Relaxed crystal structures

NaCdP (P63/mmc), relaxed in HSE06:
{"group": "P6_3/mmc", "cell": {"a": 4.366, "c": 8.308}, "sites": [["Na", "2a", 0, 0, 0], ["Cd", "2d", "1/3", "2/3", 0.75], ["P", "2c", "1/3", "2/3", 0.25]]}

NaHgP (P63/mmc), relaxed in HSE06:
{"group": "P6_3/mmc", "cell": {"a": 4.341, "c": 8.574}, "sites": [["Na", "2a", 0, 0, 0], ["Hg", "2d", "1/3", "2/3", 0.75], ["P", "2c", "1/3", "2/3", 0.25]]}

NaZnP (P-6m2), relaxed in HSE06:
{"group": "P-6m2", "cell": {"a": 4.016, "c": 4.524}, "sites": [["Na", "1a", 0, 0, 0], ["Zn", "1d", "1/3", "2/3", 0.5], ["P", "1f", "2/3", "1/3", 0.5]]}

NaCa2P (R-3m), relaxed in HSE06:
{"group": "R-3m", "cell": {"a": 4.227, "c": 28.185}, "sites": [["Na", "3b", 0, 0, 0.5], ["Ca", "6c", 0, 0, 0.2824], ["P", "3a", 0, 0, 0]]}

NaMgP (P63/mmc), relaxed in HSE06:
{"group": "P6_3/mmc", "cell": {"a": 4.334, "c": 7.777}, "sites": [["Na", "2a", 0, 0, 0], ["Mg", "2d", "1/3", "2/3", 0.75], ["P", "2c", "1/3", "2/3", 0.25]]}

NaSnP (P63mc), relaxed in HSE06:
{"group": "P6_3mc", "cell": {"a": 3.87, "c": 12.153}, "sites": [["Na", "2a", 0, 0, 0], ["Sn", "2b", "1/3", "2/3", 0.7681], ["P", "2b", "1/3", "2/3", 0.1597]]}

NaSnP (P63mc), relaxed in HSE06:
{"group": "P6_3mc", "cell": {"a": 3.889, "c": 11.719}, "sites": [["Na", "2b", "1/3", "2/3", 0.5], ["Sn", "2a", 0, 0, 0.2762], ["P", "2b", "1/3", "2/3", 0.165]]}
